Relaxed structures from a DFT study of Al at the (20-21)[1-210] symmetric tilt grain boundary in hcp Ru

They can include metastable forms and reference structures, such as a clean host or a free molecule. Learned potentials proposed many of the starting structures, and made any amorphous part.

A bicrystal and its third vector (AlRu131), relaxed in r2SCAN:
132
Lattice="8.1123 0 0 -4.0562 8.8405 0 0 0 25.0788" pbc="T T T"
Ru 1.351 1.645 0
Ru 4.055 1.643 0
Ru 6.759 1.645 0
Ru -1.354 8.216 0
Ru 1.352 8.216 0
Ru 4.055 8.217 0
Ru -1.353 4.108 1.175
Ru 1.351 4.108 1.175
Ru 4.055 4.108 1.174
Ru -2.707 6.348 1.331
Ru -0.001 6.349 1.331
Ru 2.705 6.348 1.331
Ru 1.35 0.001 2.203
Ru 6.759 0.001 2.203
Ru -0.002 8.839 2.203
Ru -0.001 2.245 2.371
Ru 2.703 2.246 2.369
Ru 5.407 2.245 2.369
Ru -0.002 4.712 3.386
Ru 2.701 4.712 3.388
Ru 5.408 4.712 3.388
Ru -1.354 6.993 3.52
Ru 1.351 6.992 3.52
Ru 4.055 6.993 3.523
Ru -0.002 0.611 4.483
Ru 2.702 0.61 4.481
Ru 5.406 0.61 4.481
Ru 1.351 2.86 4.662
Ru 4.055 2.862 4.662
Ru 6.758 2.86 4.661
Ru -1.355 5.348 5.612
Ru 1.352 5.348 5.612
Ru 4.054 5.346 5.613
Ru -2.706 7.606 5.808
Ru -0.001 7.61 5.808
Ru 2.704 7.606 5.808
Ru 1.351 1.226 6.726
Ru 4.054 1.227 6.727
Ru 6.758 1.226 6.726
Ru -0.001 3.487 6.921
Ru 2.703 3.491 6.921
Ru 5.408 3.491 6.921
Ru -2.699 5.98 7.882
Ru -0.002 5.971 7.881
Ru 2.695 5.98 7.883
Ru -1.354 8.228 8.054
Ru 1.352 8.228 8.055
Ru 4.055 8.227 8.054
Ru -0.002 1.83 9.018
Ru 2.704 1.851 9.01
Ru 5.404 1.85 9.01
Ru -1.354 4.106 9.144
Ru 1.35 4.106 9.144
Ru 4.055 4.12 9.155
Ru -1.366 6.581 10.143
Ru 1.362 6.581 10.144
Ru 4.054 6.583 10.173
Ru 4.054 0.009 10.323
Ru -2.701 8.832 10.338
Ru 2.699 8.831 10.337
Ru 1.352 2.482 11.204
Ru 4.054 2.475 11.211
Ru 6.756 2.482 11.204
Ru -0.001 4.706 11.4
Ru 2.702 4.721 11.363
Ru 5.407 4.722 11.363
Ru -0.001 0.62 12.54
Ru 2.674 0.639 12.54
Ru 5.435 0.639 12.54
Ru -2.721 7.187 12.539
Al -0.001 7.169 12.539
Ru 2.719 7.187 12.538
Ru -0.001 4.706 13.68
Ru 2.702 4.723 13.718
Ru 5.407 4.722 13.717
Ru 1.354 2.482 13.875
Ru 4.056 2.475 13.867
Ru 6.757 2.482 13.875
Ru -2.701 8.832 14.742
Ru 2.698 8.832 14.742
Ru 4.055 0.009 14.757
Ru -1.364 6.582 14.936
Ru 1.363 6.582 14.936
Ru 4.056 6.584 14.907
Ru -1.353 4.107 15.936
Ru 1.351 4.107 15.935
Ru 4.055 4.12 15.924
Ru -0.001 1.83 16.062
Ru 2.705 1.851 16.068
Ru 5.406 1.851 16.068
Ru -1.354 8.229 17.025
Ru 1.351 8.229 17.026
Ru 4.055 8.227 17.026
Ru -2.698 5.981 17.196
Ru -0.001 5.972 17.198
Ru 2.696 5.981 17.196
Ru -0.001 3.488 18.158
Ru 2.702 3.492 18.158
Ru 5.407 3.492 18.158
Ru 1.351 1.227 18.352
Ru 4.056 1.227 18.351
Ru 6.759 1.226 18.352
Ru -2.706 7.607 19.272
Ru -0.001 7.611 19.271
Ru 2.704 7.607 19.272
Ru -1.354 5.349 19.466
Ru 1.353 5.349 19.466
Ru 4.056 5.347 19.465
Ru 1.352 2.861 20.417
Ru 4.055 2.863 20.417
Ru 6.758 2.86 20.417
Ru 0 0.611 20.595
Ru 2.704 0.611 20.598
Ru 5.408 0.611 20.598
Ru -1.353 6.994 21.56
Ru 1.351 6.994 21.56
Ru 4.055 6.994 21.556
Ru -0.001 4.713 21.692
Ru 2.702 4.713 21.691
Ru 5.409 4.713 21.69
Ru -0.002 2.246 22.707
Ru 2.703 2.245 22.71
Ru 5.407 2.246 22.71
Ru 1.351 0.001 22.876
Ru 4.055 0 22.876
Ru 6.76 0.001 22.876
Ru -2.707 6.348 23.748
Ru -0.001 6.349 23.748
Ru 2.705 6.348 23.748
Ru -1.353 4.108 23.903
Ru 1.351 4.108 23.903
Ru 4.055 4.108 23.904

A bicrystal and its third vector (Ru132), relaxed in r2SCAN:
132
Lattice="8.1123 0 0 -4.0562 8.8405 0 0 0 25.0708" pbc="T T T"
Ru 1.352 1.647 0
Ru 4.056 1.647 0
Ru 6.76 1.647 0
Ru -1.352 8.22 0
Ru 1.352 8.22 0
Ru 4.056 8.22 0
Ru -1.352 4.111 1.174
Ru 1.352 4.111 1.174
Ru 4.056 4.111 1.174
Ru -2.704 6.351 1.331
Ru 0 6.351 1.331
Ru 2.704 6.351 1.331
Ru 1.352 0.002 2.203
Ru 4.056 0.002 2.203
Ru 6.76 0.002 2.203
Ru 0 2.248 2.369
Ru 2.704 2.248 2.369
Ru 5.408 2.248 2.369
Ru 0 4.714 3.387
Ru 2.704 4.714 3.387
Ru 5.408 4.714 3.387
Ru -1.352 6.996 3.52
Ru 1.352 6.996 3.52
Ru 4.056 6.996 3.52
Ru 0 0.614 4.482
Ru 2.704 0.614 4.482
Ru 5.408 0.614 4.482
Ru 1.352 2.863 4.663
Ru 4.056 2.863 4.663
Ru 6.76 2.863 4.663
Ru -1.352 5.35 5.614
Ru 1.352 5.35 5.614
Ru 4.056 5.35 5.614
Ru -2.704 7.611 5.808
Ru 0 7.611 5.808
Ru 2.704 7.611 5.808
Ru 1.352 1.229 6.728
Ru 4.056 1.229 6.728
Ru 6.76 1.229 6.728
Ru 0 3.49 6.922
Ru 2.704 3.49 6.922
Ru 5.408 3.49 6.922
Ru -2.704 5.977 7.872
Ru 0 5.977 7.872
Ru 2.704 5.977 7.872
Ru -1.352 8.227 8.053
Ru 1.352 8.227 8.053
Ru 4.056 8.227 8.053
Ru 0 1.845 9.016
Ru 2.704 1.845 9.016
Ru 5.408 1.845 9.016
Ru -1.352 4.126 9.148
Ru 1.352 4.126 9.148
Ru 4.056 4.126 9.148
Ru -1.352 6.593 10.166
Ru 1.352 6.593 10.166
Ru 4.056 6.593 10.166
Ru -2.704 8.838 10.332
Ru 0 8.838 10.332
Ru 2.704 8.838 10.332
Ru 1.352 2.489 11.205
Ru 4.056 2.489 11.205
Ru 6.76 2.489 11.205
Ru 0 4.729 11.361
Ru 2.704 4.729 11.361
Ru 5.408 4.729 11.361
Ru 0 0.62 12.535
Ru 2.704 0.62 12.535
Ru 5.408 0.62 12.535
Ru -2.704 7.194 12.535
Ru 0 7.194 12.535
Ru 2.704 7.194 12.535
Ru 0 4.729 13.71
Ru 2.704 4.729 13.71
Ru 5.408 4.729 13.71
Ru 1.352 2.489 13.866
Ru 4.056 2.489 13.866
Ru 6.76 2.489 13.866
Ru -2.704 8.838 14.739
Ru 0 8.838 14.739
Ru 2.704 8.838 14.739
Ru -1.352 6.593 14.905
Ru 1.352 6.593 14.905
Ru 4.056 6.593 14.905
Ru -1.352 4.126 15.922
Ru 1.352 4.126 15.922
Ru 4.056 4.126 15.922
Ru 0 1.845 16.055
Ru 2.704 1.845 16.055
Ru 5.408 1.845 16.055
Ru -1.352 8.227 17.017
Ru 1.352 8.227 17.017
Ru 4.056 8.227 17.017
Ru -2.704 5.977 17.199
Ru 0 5.977 17.199
Ru 2.704 5.977 17.199
Ru 0 3.49 18.149
Ru 2.704 3.49 18.149
Ru 5.408 3.49 18.149
Ru 1.352 1.229 18.343
Ru 4.056 1.229 18.343
Ru 6.76 1.229 18.343
Ru -2.704 7.611 19.263
Ru 0 7.611 19.263
Ru 2.704 7.611 19.263
Ru -1.352 5.35 19.457
Ru 1.352 5.35 19.457
Ru 4.056 5.35 19.457
Ru 1.352 2.863 20.407
Ru 4.056 2.863 20.407
Ru 6.76 2.863 20.407
Ru 0 0.614 20.589
Ru 2.704 0.614 20.589
Ru 5.408 0.614 20.589
Ru -1.352 6.996 21.551
Ru 1.352 6.996 21.551
Ru 4.056 6.996 21.551
Ru 0 4.714 21.684
Ru 2.704 4.714 21.684
Ru 5.408 4.714 21.684
Ru 0 2.248 22.701
Ru 2.704 2.248 22.701
Ru 5.408 2.248 22.701
Ru 1.352 0.002 22.867
Ru 4.056 0.002 22.867
Ru 6.76 0.002 22.867
Ru -2.704 6.351 23.74
Ru 0 6.351 23.74
Ru 2.704 6.351 23.74
Ru -1.352 4.111 23.896
Ru 1.352 4.111 23.896
Ru 4.056 4.111 23.896

A bicrystal and its third vector (AlRu43), relaxed in r2SCAN:
44
Lattice="2.7041 0 0 -1.352 8.8405 -0.0002 -0.0001 -0.0005 25.0976" pbc="T T T"
Ru 1.352 1.648 0
Ru 1.352 8.222 0
Ru 1.352 4.115 1.174
Ru -0.001 6.356 1.329
Ru 1.352 0.005 2.205
Ru 0 2.25 2.368
Ru 0 4.719 3.391
Ru 1.352 6.998 3.519
Ru 0 0.618 4.482
Ru 1.352 2.869 4.658
Ru 1.352 5.355 5.613
Ru 0 7.611 5.807
Ru 1.352 1.238 6.725
Ru 0 3.503 6.921
Ru 0 5.985 7.902
Ru 1.352 8.24 8.042
Ru 0 1.851 9.01
Ru 1.352 4.1 9.158
Ru 1.352 6.588 10.14
Ru 1.352 0.022 10.306
Ru 1.352 2.456 11.223
Ru 0 4.713 11.399
Ru 0 0.582 12.548
Al 0 7.148 12.55
Ru 0 4.712 13.698
Ru 1.352 2.456 13.875
Ru 1.352 0.021 14.792
Ru 1.352 6.587 14.958
Ru 1.352 4.099 15.941
Ru 0 1.85 16.087
Ru 1.352 8.24 17.056
Ru 0 5.984 17.196
Ru 0 3.502 18.177
Ru 1.352 1.237 18.373
Ru 0 7.61 19.291
Ru 1.352 5.354 19.485
Ru 1.352 2.868 20.44
Ru 0 0.616 20.615
Ru 1.352 6.997 21.579
Ru 0 4.718 21.707
Ru 0 2.25 22.73
Ru 1.352 0.004 22.892
Ru 0 6.354 23.768
Ru 1.352 4.114 23.924

A bicrystal and its third vector (Ru44), relaxed in r2SCAN:
{"group": "Cmcm", "cell": {"a": 2.704, "b": 17.681, "c": 25.07}, "sites": [["Ru", "4c", 0, 0.093, 0.75], ["Ru", "4c", 0, 0.4649, 0.75], ["Ru", "8f", 0, 0, 0.662], ["Ru", "8f", 0, 0.0696, 0.0185], ["Ru", "8f", 0, 0.1408, 0.1969], ["Ru", "8f", 0, 0.1618, 0.5641], ["Ru", "8f", 0, 0.2325, 0.7032], ["Ru", "8f", 0, 0.2334, 0.1148], ["Ru", "8f", 0, 0.3027, 0.526], ["Ru", "8f", 0, 0.3729, 0.1555], ["Ru", "8f", 0, 0.3956, 0.6097], ["Ru", "8f", 0, 0.4654, 0.0711]]}
